Relaxed structures: Fd-3m ZrW2(110) on P213 CoSi(110)

2 cells of ZrW2(110) on 3 of CoSi(110), with [001] along [1-11]; the film is strained by −0.4% and −0.4% in the plane and +0.3% along its normal. The learned potential PET-MAD placed the film on the substrate, for up to three pairs of terminations. DFT then relaxed up to 6 Å on each side of the interface, with the rest of the substrate held and the rest of the film rigid, and the same atoms of each slab alone.

The interface (48 Co, 48 Si, 40 W and 20 Zr atoms), relaxed in r2SCAN+rVV10:
156
Lattice="4.3759 6.1884 0 -8.7518 6.1884 0 0 0 38.4" pbc="T T F"
Si -6.101 6.063 6.662
Si -1.725 6.063 6.662
Si 2.651 6.063 6.662
Si -2.636 3.649 7.22
Si 1.74 3.649 7.22
Co -3.891 5.526 7.236
Co 0.485 5.526 7.236
Si -2.636 9.838 7.22
Co -3.891 11.714 7.236
Co -0.487 3.165 7.878
Co -4.863 9.353 7.878
Co -0.487 9.353 7.878
Co -7.006 7.715 8.05
Co -2.63 7.715 8.05
Co 1.746 7.715 8.05
Si -0.402 1.011 8.555
Si -4.778 7.2 8.555
Si -0.402 7.2 8.555
Co -6.1 5.308 8.797
Co -1.724 5.308 8.797
Co 2.652 5.308 8.797
Si -3.966 4.651 9.308
Si 0.41 4.651 9.308
Si -3.966 10.839 9.308
Si -1.781 3.07 9.671
Si -6.157 9.258 9.671
Si -1.781 9.258 9.671
Si -6.975 6.781 10.244
Si -2.599 6.781 10.244
Si 1.777 6.781 10.244
Co 0.465 2.43 10.268
Co -3.911 8.618 10.268
Co 0.465 8.618 10.268
Co -4.842 6.191 10.916
Co -0.467 6.191 10.916
Co 3.909 6.191 10.916
Co -2.65 4.641 11.164
Co 1.726 4.641 11.164
Co -2.649 10.829 11.164
Co -1.725 2.203 11.802
Si -4.786 4.063 11.79
Si -0.41 4.063 11.79
Co -6.1 8.391 11.802
Co -1.724 8.391 11.802
Si -4.786 10.252 11.79
Si 0.41 1.547 12.367
Si -3.966 7.736 12.367
Si 0.41 7.736 12.367
Si -6.154 6.188 12.755
Si -1.778 6.188 12.755
Si 2.598 6.188 12.755
Si -2.616 3.673 13.344
Si 1.775 3.669 13.33
Co 0.454 5.548 13.318
Co -3.923 5.545 13.367
Si -2.591 9.862 13.363
Co -3.909 11.721 13.357
Co -0.463 3.074 13.956
Co -4.82 9.289 13.969
Co -0.452 9.299 14.013
Co -7.026 7.716 14.219
Co -2.654 7.742 14.246
Co 1.696 7.724 14.241
Si -0.42 0.939 14.879
Co -1.728 5.306 14.879
Co 2.647 5.295 14.892
Si -4.78 7.16 14.928
Si -0.423 7.195 14.924
Co -6.091 5.298 14.961
Si 0.393 4.645 15.384
Si -3.979 4.661 15.536
Si -3.937 10.85 15.501
Si -1.828 3.045 15.774
Si -6.19 9.269 15.755
Si -1.757 9.327 15.878
Co 0.477 2.358 16.334
Co -3.92 8.683 16.396
Si -2.609 6.771 16.524
Si 1.748 6.753 16.507
Si -6.936 6.646 16.599
Co 0.457 8.629 16.615
Co -0.507 6.22 17.062
Co 3.935 6.191 17.139
Co 1.626 4.639 17.23
Co -4.704 6.255 17.239
Co -2.576 4.599 17.264
Co -2.69 10.753 17.534
Si -0.441 3.884 17.678
Co -6.168 8.37 17.808
Si -5.005 10.31 17.807
Co -1.749 2.118 17.86
Co -1.701 8.395 17.884
Si -4.399 4.327 18.5
Si -4.013 8.253 18.645
Si 0.43 1.475 18.663
Si 0.371 5.565 18.978
W 0.324 8.08 19.488
W 2.562 6.565 19.749
Zr -2.377 6.421 19.762
Zr -5.803 6.471 19.841
W -1.987 9.589 19.921
W -4.049 11.211 19.883
Zr 1.95 3.484 19.974
Zr -1.395 3.424 20.1
W -4.127 4.177 21.136
W 0.261 1.138 21.23
W -4.118 8.813 21.213
W 0.302 5.814 21.324
Zr -6.824 4.957 22.546
W -4.106 6.5 22.531
Zr -1.367 8.068 22.524
Zr -2.461 1.878 22.562
W 0.294 3.443 22.617
W -1.927 4.986 22.556
Zr 3.03 5.006 22.56
W -6.272 8.069 22.561
W 0.284 1.107 23.937
W -4.102 4.198 23.901
W 0.279 5.763 23.948
W -4.088 8.836 23.925
Zr -1.358 3.43 25.276
Zr 1.924 3.43 25.276
Zr -5.734 6.524 25.276
Zr -2.452 6.524 25.276
W 2.471 6.523 25.276
W 0.284 8.071 25.276
W -1.905 9.618 25.276
W -4.092 11.165 25.276
W 0.282 1.109 26.625
W -4.094 4.204 26.625
W 0.282 5.751 26.625
W -4.094 8.845 26.625
Zr -2.451 1.882 28.004
W 0.286 3.428 27.966
Zr -6.827 4.976 28.004
W -1.903 4.975 27.965
Zr 3.018 4.974 28.005
W -4.09 6.522 27.966
W -6.278 8.069 27.965
Zr -1.358 8.069 28.005
W 0.29 1.115 29.325
W -4.085 4.209 29.325
W 0.282 5.741 29.323
W -4.094 8.835 29.323
Zr -1.359 3.419 30.612
Zr 1.934 3.432 30.612
Zr -5.735 6.513 30.612
Zr -2.442 6.526 30.612
W 2.476 6.518 30.738
W 0.288 8.064 30.74
W -1.9 9.612 30.738
W -4.088 11.158 30.74
W 0.352 1.2 31.792
W -4.024 4.294 31.792
W 0.222 5.65 31.793
W -4.154 8.745 31.793

The strained slab of Fd-3m ZrW2(110) alone (40 W and 20 Zr atoms), relaxed in r2SCAN+rVV10:
60
Lattice="4.3759 6.1884 0 -8.7518 6.1884 0 0 0 25.6" pbc="T T F"
Zr -1.393 3.388 6.904
Zr 1.958 3.486 6.905
Zr -5.769 6.483 6.904
W 2.472 6.532 6.889
Zr -2.418 6.58 6.905
W 0.283 8.078 6.889
W -1.904 9.626 6.889
W -4.093 11.172 6.889
W 0.272 1.102 8.112
W -4.104 4.196 8.112
W 0.293 5.772 8.112
W -4.083 8.867 8.112
Zr -2.465 1.873 9.464
W 0.282 3.438 9.464
Zr -6.84 4.967 9.464
W -1.905 4.984 9.464
Zr 3.03 5.002 9.464
W -4.093 6.532 9.464
W -6.281 8.079 9.464
Zr -1.346 8.096 9.464
W 0.284 1.119 10.837
W -4.092 4.213 10.837
W 0.281 5.756 10.837
W -4.095 8.85 10.837
Zr -1.359 3.437 12.173
Zr 1.924 3.438 12.172
Zr -5.734 6.532 12.173
Zr -2.452 6.532 12.172
W 2.47 6.531 12.173
W 0.284 8.079 12.172
W -1.906 9.625 12.173
W -4.092 11.173 12.172
W 0.281 1.117 13.521
W -4.095 4.211 13.521
W 0.282 5.759 13.521
W -4.094 8.853 13.521
Zr -2.451 1.89 14.901
W 0.286 3.436 14.862
Zr -6.827 4.984 14.901
W -1.903 4.982 14.862
Zr 3.018 4.982 14.902
W -4.09 6.53 14.862
W -6.279 8.077 14.862
Zr -1.358 8.076 14.902
W 0.29 1.123 16.222
W -4.086 4.217 16.222
W 0.282 5.749 16.22
W -4.094 8.843 16.22
Zr -1.359 3.427 17.509
Zr 1.934 3.44 17.509
Zr -5.735 6.521 17.509
Zr -2.442 6.534 17.509
W 2.476 6.525 17.635
W 0.287 8.072 17.637
W -1.9 9.619 17.635
W -4.089 11.166 17.637
W 0.351 1.208 18.688
W -4.025 4.302 18.688
W 0.222 5.658 18.69
W -4.154 8.752 18.69

The interface (48 Co, 48 Si, 40 W and 20 Zr atoms), relaxed in r2SCAN+rVV10:
156
Lattice="4.3759 6.1884 0 -8.7518 6.1884 0 0 0 38.4" pbc="T T F"
Si -6.101 6.063 6.862
Si -1.725 6.063 6.862
Si 2.651 6.063 6.862
Si -2.636 3.649 7.42
Si 1.74 3.649 7.42
Co -3.891 5.526 7.436
Co 0.485 5.526 7.436
Si -2.636 9.838 7.42
Co -3.891 11.714 7.436
Co -0.487 3.165 8.078
Co -4.863 9.353 8.078
Co -0.487 9.353 8.078
Co -7.006 7.715 8.25
Co -2.63 7.715 8.25
Co 1.746 7.715 8.25
Si -0.402 1.011 8.755
Si -4.778 7.2 8.755
Si -0.402 7.2 8.755
Co -6.1 5.308 8.996
Co -1.724 5.308 8.996
Co 2.652 5.308 8.996
Si -3.966 4.651 9.507
Si 0.41 4.651 9.507
Si -3.966 10.839 9.507
Si -1.781 3.07 9.871
Si -6.157 9.258 9.871
Si -1.781 9.258 9.871
Si -6.975 6.781 10.443
Si -2.599 6.781 10.443
Si 1.777 6.781 10.443
Co 0.465 2.43 10.468
Co -3.911 8.618 10.468
Co 0.465 8.618 10.468
Co -4.842 6.191 11.116
Co -0.467 6.191 11.116
Co 3.909 6.191 11.116
Co -2.65 4.641 11.364
Co 1.726 4.641 11.364
Co -2.649 10.829 11.364
Co -1.725 2.203 12.002
Si -4.786 4.063 11.99
Si -0.41 4.063 11.99
Co -6.1 8.391 12.002
Co -1.724 8.391 12.002
Si -4.786 10.252 11.99
Si 0.41 1.547 12.567
Si -3.966 7.736 12.567
Si 0.41 7.736 12.567
Si -6.154 6.188 12.954
Si -1.778 6.188 12.954
Si 2.598 6.188 12.954
Si 1.759 3.686 13.546
Co -3.909 5.525 13.549
Si -2.603 9.851 13.546
Co -3.922 11.731 13.531
Si -2.595 3.668 13.565
Co 0.453 5.549 13.568
Co -4.844 9.27 14.136
Co -0.463 3.106 14.198
Co -0.439 9.264 14.176
Co -7.036 7.747 14.409
Co -2.626 7.714 14.447
Co 1.713 7.74 14.461
Si -4.795 7.145 15.046
Si -0.423 0.983 15.095
Co -6.089 5.282 15.056
Co 2.621 5.343 15.086
Co -1.742 5.29 15.15
Si -0.403 7.137 15.152
Si -4.031 10.847 15.621
Si -3.981 4.596 15.695
Si 0.374 4.666 15.719
Si -6.168 9.347 15.989
Si -1.768 9.263 16.008
Si -1.756 3.107 16.093
Co -3.954 8.627 16.499
Co 0.529 2.404 16.591
Si -6.964 6.739 16.631
Si -2.678 6.711 16.724
Co 0.416 8.6 16.69
Si 1.774 6.821 16.814
Co -4.869 6.132 17.217
Co 3.93 6.212 17.302
Co -2.684 10.761 17.334
Co 1.715 4.694 17.475
Co -0.516 6.262 17.499
Co -2.8 4.537 17.635
Co -1.483 2.251 18.123
Co -6.126 8.554 18.087
Si -1.216 8.312 18.288
Si -4.889 10.437 18.414
Co -3.355 8.73 18.717
Si 0.48 1.456 18.766
Si -0.899 4.415 18.791
Si -4.681 4.473 18.893
Si -5.114 7.082 19.174
W 1.037 8.298 19.423
W -2.731 6.5 19.484
W -7.178 5.092 19.637
W 1.47 3.87 19.661
W -0.689 2.765 20.846
Zr 3.185 5.976 20.761
W -2.856 4.289 20.863
Zr -0.139 5.932 20.945
W -7.144 7.493 20.975
Zr -1.313 9.001 20.998
Zr -4.537 9.052 20.995
W -4.992 5.808 21.183
W 1.507 8.207 22.194
W 1.51 3.619 22.267
W -2.808 6.655 22.275
W -2.909 11.32 22.293
Zr -0.136 1.268 23.583
Zr -4.496 4.326 23.649
Zr -1.222 4.326 23.586
W 1.514 5.917 23.605
W -0.669 7.442 23.619
W -2.874 8.985 23.645
W -5.065 10.569 23.62
Zr -5.599 7.455 23.651
W -2.864 2.029 24.976
W 1.512 3.576 24.976
W -7.24 5.123 24.976
W -2.864 6.671 24.976
W -0.675 2.802 26.325
W -2.862 4.349 26.324
W -5.051 5.896 26.325
Zr -0.128 5.897 26.325
Zr 3.154 5.897 26.324
W -7.238 7.444 26.324
Zr -4.504 8.991 26.325
Zr -1.222 8.991 26.324
W -2.864 2.027 27.659
W 1.514 3.578 27.658
W -7.24 5.121 27.659
W -2.862 6.672 27.658
Zr -0.113 1.273 29.025
Zr -1.235 4.327 29.027
Zr -4.489 4.367 29.025
W 1.516 5.895 29.046
Zr -5.611 7.421 29.027
W -0.675 7.442 29.045
W -2.86 8.989 29.046
W -5.051 10.536 29.045
W -2.86 2.024 30.427
W 1.518 3.577 30.43
W -7.236 5.118 30.427
W -2.857 6.671 30.43
Zr -0.157 5.858 31.534
Zr 3.186 5.937 31.535
Zr -4.533 8.953 31.534
Zr -1.19 9.031 31.535
W -0.668 2.798 31.587
W -2.853 4.345 31.585
W -5.043 5.892 31.587
W -7.229 7.439 31.585

The strained slab of Fd-3m ZrW2(110) alone (40 W and 20 Zr atoms), relaxed in r2SCAN+rVV10:
60
Lattice="4.3759 6.1884 0 -8.7518 6.1884 0 0 0 25.6" pbc="T T F"
W 1.553 3.654 6.894
W -2.823 6.748 6.894
W 1.447 8.145 6.893
W -2.929 11.239 6.893
W -0.688 2.805 7.972
W -2.876 4.352 7.972
W -5.064 5.899 7.972
W -7.252 7.446 7.972
Zr -0.14 5.9 8.08
Zr 3.141 5.899 8.08
Zr -4.516 8.994 8.08
Zr -1.235 8.993 8.08
W 1.503 3.583 9.368
W -2.873 6.677 9.368
W 1.497 8.216 9.368
W -2.879 11.31 9.368
Zr -0.138 1.262 10.709
Zr -1.238 4.348 10.709
Zr -4.514 4.356 10.709
Zr -5.614 7.442 10.709
W 1.5 5.899 10.75
W -0.688 7.447 10.75
W -2.876 8.994 10.75
W -5.064 10.541 10.75
W 1.5 3.579 12.079
W -2.876 6.673 12.079
W 1.499 8.22 12.079
W -2.876 11.314 12.079
W -0.687 2.804 13.427
W -2.874 4.352 13.427
W -5.063 5.899 13.427
Zr -0.14 5.899 13.428
Zr 3.142 5.9 13.427
W -7.25 7.446 13.427
Zr -4.516 8.993 13.428
Zr -1.234 8.994 13.427
W 1.502 3.581 14.761
W -2.874 6.675 14.761
W 1.499 8.218 14.761
W -2.876 11.312 14.761
Zr -0.125 1.275 16.128
Zr -1.247 4.329 16.13
Zr -4.501 4.37 16.128
W 1.504 5.898 16.149
Zr -5.623 7.424 16.13
W -0.687 7.444 16.147
W -2.872 8.992 16.149
W -5.063 10.539 16.147
W 1.506 3.579 17.533
W -2.87 6.673 17.533
W 1.504 8.215 17.53
W -2.872 11.309 17.53
Zr -0.169 5.861 18.636
Zr 3.174 5.939 18.638
Zr -4.545 8.955 18.636
Zr -1.202 9.034 18.638
W -0.68 2.8 18.69
W -2.865 4.348 18.688
W -5.056 5.894 18.69
W -7.241 7.442 18.688

The interface (48 Co, 48 Si, 40 W and 20 Zr atoms), relaxed in r2SCAN+rVV10:
156
Lattice="4.3759 6.1884 0 -8.7518 6.1884 0 0 0 40.32" pbc="T T F"
Si -6.101 6.063 7.395
Si -1.725 6.063 7.395
Si 2.651 6.063 7.395
Si -2.636 3.649 7.953
Si 1.74 3.649 7.953
Co -3.891 5.526 7.969
Co 0.485 5.526 7.969
Si -2.636 9.838 7.953
Co -3.891 11.714 7.969
Co -0.487 3.165 8.612
Co -4.863 9.353 8.612
Co -0.487 9.353 8.612
Co -7.006 7.715 8.783
Co -2.63 7.715 8.783
Co 1.746 7.715 8.783
Si -0.402 1.011 9.288
Si -4.778 7.2 9.288
Si -0.402 7.2 9.288
Co -6.1 5.308 9.53
Co -1.724 5.308 9.53
Co 2.652 5.308 9.53
Si -3.966 4.651 10.041
Si 0.41 4.651 10.041
Si -3.966 10.839 10.041
Si -1.781 3.07 10.405
Si -6.157 9.258 10.405
Si -1.781 9.258 10.405
Co 0.465 2.43 11.001
Si -6.975 6.781 10.977
Si -2.599 6.781 10.977
Si 1.777 6.781 10.977
Co -3.911 8.618 11.001
Co 0.465 8.618 11.001
Co -4.842 6.191 11.649
Co -0.467 6.191 11.649
Co 3.909 6.191 11.649
Co -2.65 4.641 11.897
Co 1.726 4.641 11.897
Co -2.649 10.829 11.897
Co -1.725 2.203 12.535
Si -4.786 4.063 12.523
Si -0.41 4.063 12.523
Co -6.1 8.391 12.535
Co -1.724 8.391 12.535
Si -4.786 10.252 12.523
Si 0.41 1.547 13.1
Si -3.966 7.736 13.1
Si 0.41 7.736 13.1
Si -6.154 6.188 13.488
Si -1.778 6.188 13.488
Si 2.598 6.188 13.488
Si -2.61 3.673 14.085
Si 1.77 3.667 14.08
Co -3.919 5.546 14.075
Co 0.46 5.538 14.073
Si -2.598 9.857 14.094
Co -3.913 11.723 14.07
Co -0.464 3.091 14.699
Co -4.828 9.279 14.72
Co -0.464 9.28 14.731
Co -7.016 7.728 14.967
Co -2.648 7.74 14.987
Co 1.716 7.729 14.972
Si -0.418 0.949 15.591
Co -6.093 5.291 15.63
Co -1.735 5.306 15.607
Co 2.632 5.284 15.6
Si -0.414 7.157 15.633
Si -4.77 7.161 15.65
Si -3.991 4.657 16.202
Si 0.394 4.654 16.208
Si -3.97 10.817 16.206
Si -1.787 3.095 16.562
Si -6.161 9.321 16.555
Si -1.754 9.282 16.643
Co 0.448 2.437 17.074
Si -6.961 6.736 17.171
Si 1.766 6.695 17.202
Co -3.915 8.636 17.204
Co 0.475 8.623 17.175
Si -2.585 6.803 17.26
Co 3.904 6.096 17.774
Co -0.496 6.169 17.802
Co -4.793 6.253 17.891
Co -2.671 4.665 17.968
Co 1.675 4.583 18.073
Co -2.685 10.813 18.06
Co -1.67 2.055 18.641
Co -6.095 8.474 18.625
Si -0.433 4.085 18.744
Co -1.717 8.434 18.784
Si -4.767 10.309 18.911
Si -4.977 4.248 19.013
Si 0.356 1.456 19.073
Si 0.415 7.612 19.212
Si -3.849 7.873 19.436
W -6.486 6.466 19.87
W -2.682 3.687 20.071
W -2.72 10.307 20.852
W 3.947 5.843 20.977
Zr -0.94 5.875 21.029
W -0.512 8.923 21.223
Zr 0.1 2.814 21.292
Zr -4.294 5.756 21.311
W 1.821 7.387 21.261
Zr -5.478 8.969 21.31
W 1.763 5.113 22.446
W -2.694 8.102 22.387
W -7.042 6.543 22.478
W -2.634 3.51 22.591
Zr -0.998 1.169 23.846
Zr -5.431 4.238 23.822
W -0.434 4.316 23.841
W -2.641 5.846 23.847
W -4.855 7.355 23.849
Zr 0.077 7.366 23.835
Zr -4.29 10.46 23.799
W 1.731 2.74 23.854
W -2.645 3.513 25.212
W 1.734 5.055 25.195
W -7.044 6.582 25.179
W -2.657 8.148 25.171
Zr 0.078 2.727 26.544
Zr -4.298 5.821 26.544
Zr -1.016 5.822 26.543
W 3.907 5.821 26.543
W 1.721 7.368 26.543
Zr -5.391 8.916 26.543
W -0.469 8.915 26.543
W -2.655 10.462 26.543
W -2.654 3.503 27.874
W 1.723 5.054 27.883
W -7.03 6.597 27.874
W -2.653 8.148 27.883
Zr -1.03 1.154 29.248
W 1.727 2.751 29.24
Zr -5.406 4.248 29.248
W -0.443 4.284 29.237
W -2.649 5.845 29.24
W -4.819 7.378 29.237
Zr 0.074 7.359 29.268
Zr -4.302 10.453 29.268
W -2.652 3.501 30.526
W -7.028 6.595 30.526
W 1.723 5.047 30.681
W -2.652 8.141 30.681
Zr 0.036 2.655 31.805
Zr -4.34 5.75 31.805
Zr -1.057 5.761 31.818
Zr -5.433 8.856 31.818
W 3.879 5.806 31.914
W 1.723 7.331 31.913
W -0.497 8.9 31.914
W -2.652 10.425 31.913
W -2.664 3.485 32.986
W -7.04 6.579 32.986

The strained slab of Fd-3m ZrW2(110) alone (40 W and 20 Zr atoms), relaxed in r2SCAN+rVV10:
60
Lattice="4.3759 6.1884 0 -8.7518 6.1884 0 0 0 25.92" pbc="T T F"
W -2.677 3.474 6.457
W -7.053 6.567 6.458
Zr -1.054 5.769 7.601
W 3.873 5.797 7.579
W 1.705 7.329 7.576
Zr -5.43 8.863 7.6
W -0.503 8.89 7.577
W -2.67 10.423 7.576
Zr 0.017 2.642 7.652
Zr -4.359 5.736 7.651
W 1.727 5.061 8.847
W -2.648 8.156 8.847
W -2.674 3.478 8.959
W -7.049 6.572 8.959
Zr 0.065 7.352 10.237
Zr -4.311 10.446 10.237
Zr -1.036 1.153 10.259
W 1.711 2.725 10.257
Zr -5.412 4.247 10.259
W -0.47 4.267 10.257
W -2.665 5.819 10.257
W -4.846 7.361 10.257
W -2.667 3.488 11.625
W 1.713 5.041 11.607
W -7.043 6.582 11.625
W -2.663 8.136 11.607
Zr 0.071 2.719 12.961
Zr -4.305 5.813 12.961
Zr -1.023 5.814 12.961
W 3.9 5.813 12.961
W 1.713 7.36 12.961
Zr -5.399 8.908 12.961
W -0.476 8.907 12.961
W -2.663 10.454 12.961
W -2.661 3.495 14.291
W 1.716 5.046 14.3
W -7.037 6.589 14.291
W -2.66 8.14 14.3
Zr -1.038 1.146 15.666
W 1.72 2.743 15.658
Zr -5.413 4.24 15.666
W -0.451 4.276 15.655
W -2.656 5.837 15.658
W -4.827 7.37 15.655
Zr 0.067 7.351 15.685
Zr -4.309 10.445 15.685
W -2.66 3.493 16.944
W -7.036 6.587 16.944
W 1.716 5.039 17.099
W -2.66 8.133 17.099
Zr 0.029 2.648 18.223
Zr -4.347 5.742 18.223
Zr -1.065 5.753 18.236
Zr -5.44 8.848 18.236
W 3.872 5.798 18.332
W 1.716 7.323 18.331
W -0.504 8.892 18.332
W -2.66 10.417 18.331
W -2.672 3.477 19.404
W -7.048 6.571 19.404
